Relaxed point defects in Sr3Ag4Al4 (Immm)

Each is one defect in a periodic cell, named by the atoms that it adds and removes. Nearby atoms may have rearranged, and its site needn't be the most stable one. Unless it was free, the lattice is the bulk crystal's, which may come from another functional.

One Sr vacancy (Ag20Al20Sr14), relaxed in r2SCAN:
54
Lattice="9.158 -4.5997 0 -4.579 -9.1994 0 11.4475 -20.6985 -13.0901" pbc="T T T"
Sr 11.398 -29.949 -13.051
Sr 11.482 -25.439 -13.052
Sr 16.106 -29.802 -13.019
Sr 16.1 -25.355 -13.035
Ag 15.977 -33.172 -12.891
Al 13.729 -27.677 -11.769
Al 9.421 -22.997 -11.796
Al 9.114 -27.612 -11.741
Al 18.339 -22.94 -11.7
Ag 9.334 -20.697 -10.552
Ag 13.753 -29.883 -10.39
Ag 9.295 -25.313 -10.422
Ag 13.78 -25.504 -10.349
Sr 6.981 -23.032 -9.179
Sr 11.609 -23 -9.187
Sr 11.543 -18.434 -9.163
Sr 6.952 -18.456 -9.102
Sr 16.026 -18.465 -9.12
Al 9.257 -20.704 -7.905
Al 4.675 -20.757 -7.758
Al 9.249 -16.161 -7.77
Al 13.832 -16.078 -7.758
Al 4.642 -16.134 -7.603
Ag 9.182 -22.952 -6.519
Ag 7.002 -20.74 -6.547
Ag 11.45 -20.688 -6.5
Ag 4.677 -18.492 -6.472
Ag 9.276 -18.47 -6.455
Ag 11.527 -16.189 -6.498
Ag 6.988 -16.143 -6.486
Ag 9.139 -13.859 -6.47
Ag 6.961 -11.609 -6.5
Ag 4.601 -13.775 -6.435
Al 2.338 -18.454 -5.289
Al 11.457 -13.855 -5.254
Al 6.965 -18.45 -5.204
Al 6.875 -13.886 -5.124
Al 2.36 -13.846 -5.072
Sr 4.599 -16.223 -3.863
Sr 4.62 -11.507 -3.864
Sr 9.219 -16.154 -3.793
Sr 9.168 -11.576 -3.845
Sr 4.644 -6.948 -3.85
Ag 6.853 -9.314 -2.611
Ag 2.361 -9.234 -2.595
Ag 2.318 -4.685 -2.567
Ag 6.734 -13.902 -2.467
Ag 2.6 -13.845 -2.374
Al 2.351 -6.968 -1.28
Al 6.926 -7.03 -1.307
Al -2.335 -11.63 -1.242
Al 6.757 -11.589 -1.23
Al 2.373 -11.491 -1.227
Al 9.156 -5.82 -0.416
